Relaxed structures from a DFT study of these cases:
- bulk wurtzite AlN; stress-free
- bulk hcp Ru; stress-free
- a shorted capacitor of wurtzite AlN (0001) between Ru(0001) electrodes; 6 cation planes thick, hcp Ru strained to fit the film, abrupt single-domain model

They can include metastable forms, forms that only their symmetry keeps from distorting, and reference structures, such as a clean host or a free molecule. Many lattices were held, and may come from another functional. Learned potentials proposed many of the starting structures, and made any amorphous part.

A periodic stack of film and electrode (18 Al, 18 N and 24 Ru atoms), relaxed in r2SCAN+rVV10 with its third lattice vector free:
60
Lattice="0 5.3705 0 -4.651 2.6853 0 1.5183 -2.65 28.1633" pbc="T T T"
N 0.025 -0.035 1.882
N -1.521 2.654 1.881
N -3.063 5.33 1.882
Al -1.52 0.862 2.471
Al -3.072 3.544 2.471
Al 0.034 3.543 2.465
N -1.521 0.862 4.365
N -3.072 3.545 4.364
N 0.031 3.546 4.361
Al 0.03 -0.035 4.953
Al -1.52 2.652 4.953
Al -3.071 5.336 4.953
N 0.028 -0.034 6.847
N -1.522 2.652 6.847
N -3.074 5.337 6.848
Al -1.523 0.862 7.438
Al -3.073 3.546 7.438
Al 0.027 3.547 7.44
N -1.523 0.86 9.333
N -3.073 3.546 9.333
N 0.024 3.547 9.337
Al 0.029 -0.031 9.927
Al -1.525 2.647 9.929
Al -3.075 5.337 9.923
N 0.031 -0.029 11.826
N -1.527 2.643 11.829
N -3.079 5.339 11.817
Al 0.013 3.553 12.45
Al -1.527 0.84 12.457
Al -3.061 3.557 12.457
Ru -1.644 4.558 14.927
Ru 0.685 0.517 14.956
Ru -1.64 1.855 14.952
Ru 0.665 3.194 14.969
Ru -0.101 -0.844 17.037
Ru -2.399 0.519 17.031
Ru -0.091 1.857 17.045
Ru -2.434 3.21 17.04
Ru 0.679 0.508 19.152
Ru -1.643 1.864 19.15
Ru 0.698 3.197 19.154
Ru -1.642 4.539 19.151
Ru -0.091 -0.83 21.326
Ru -2.409 0.512 21.326
Ru -0.087 1.851 21.324
Ru -2.407 3.202 21.325
Ru 0.677 0.495 23.453
Ru -1.646 1.874 23.457
Ru 0.712 3.191 23.457
Ru -1.638 4.536 23.469
Ru -0.082 -0.96 25.508
Ru -2.285 0.562 25.514
Ru -0.085 1.866 25.471
Ru -2.526 3.255 25.522
N -1.564 0.881 27.575
N -3.085 3.572 27.603
N -0.007 3.592 27.569
Al -0.001 0.002 28.148
Al -1.548 2.679 28.145
Al -3.107 5.366 28.149
